Relaxed structures: TiAl(101) on CaO(001) (rock salt structure)

The metal film is strained to fit the substrate, and the learned potential PET-MAD placed it. DFT then relaxed the substrate's upper half and the film's two nearest planes, with the rest of the film rigid.

The substrate's slab alone (24 Ca and 24 O atoms), relaxed in r2SCAN+rVV10:
48
Lattice="3.3798 6.7596 0 -6.7596 6.7596 0 0 0 28.181" pbc="T T F"
O 0 -0.001 5.522
Ca -1.69 1.689 5.5
O -3.38 3.379 5.522
O 0 3.379 5.522
Ca -5.07 5.069 5.5
Ca -1.69 5.069 5.5
Ca 1.69 5.069 5.5
O -3.38 6.759 5.522
O 0 6.759 5.522
Ca -5.07 8.449 5.5
Ca -1.69 8.449 5.5
O -3.38 10.139 5.522
Ca 0 0 7.859
O -1.69 1.69 7.859
Ca -3.38 3.38 7.859
Ca 0 3.38 7.859
O -5.07 5.07 7.859
O -1.69 5.07 7.859
O 1.69 5.07 7.859
Ca -3.38 6.76 7.859
Ca 0 6.76 7.859
O -5.07 8.45 7.859
O -1.69 8.45 7.859
Ca -3.38 10.139 7.859
O 0 0 10.268
Ca -1.69 1.69 10.257
O -3.38 3.38 10.268
O 0 3.38 10.268
Ca -5.07 5.07 10.257
Ca -1.69 5.07 10.257
Ca 1.69 5.07 10.257
O -3.38 6.759 10.268
O 0 6.759 10.268
Ca -5.07 8.449 10.257
Ca -1.69 8.449 10.257
O -3.38 10.139 10.268
Ca 0 0 12.619
O -1.69 1.69 12.596
Ca -3.38 3.38 12.619
Ca 0 3.38 12.619
O -5.07 5.069 12.596
O -1.69 5.069 12.596
O 1.69 5.069 12.596
Ca -3.38 6.759 12.619
Ca 0 6.759 12.619
O -5.07 8.449 12.596
O -1.69 8.449 12.596
Ca -3.38 10.139 12.619

The strained film alone (20 Al and 20 Ti atoms), relaxed in r2SCAN+rVV10:
40
Lattice="3.3798 6.7596 0 -6.7596 6.7596 0 0 0 28.181" pbc="T T F"
Al 0.191 3.924 14.791
Al -5.216 5.276 14.791
Al -0.485 6.628 14.791
Al -5.892 7.98 14.791
Al -1.161 9.332 14.791
Ti -1.848 1.88 14.919
Ti -2.524 4.584 14.919
Ti 2.208 5.936 14.919
Ti -3.2 7.288 14.919
Ti -3.876 9.992 14.919
Ti -0.354 2.362 17.179
Al 1.674 4.385 17.158
Ti -1.03 5.066 17.179
Al -3.733 5.737 17.158
Al 0.998 7.089 17.158
Ti -1.706 7.77 17.179
Al -4.409 8.441 17.158
Al 0.322 9.793 17.158
Ti -2.381 10.473 17.179
Ti -3.057 13.177 17.179
Ti 1.173 2.84 19.476
Al -1.531 3.516 19.476
Ti 0.497 5.544 19.476
Al -2.207 6.22 19.476
Ti -4.911 6.896 19.476
Al 2.524 7.572 19.476
Ti -0.179 8.248 19.476
Al -2.883 8.924 19.476
Ti -0.855 10.952 19.476
Al -3.559 11.628 19.476
Al 0 3.954 21.784
Ti -2.704 4.63 21.784
Ti 2.028 5.982 21.784
Al -0.676 6.658 21.784
Ti -3.38 7.334 21.784
Al -6.084 8.01 21.784
Ti 1.352 8.686 21.784
Al -1.352 9.361 21.784
Ti -4.056 10.037 21.784
Al -2.028 12.065 21.784
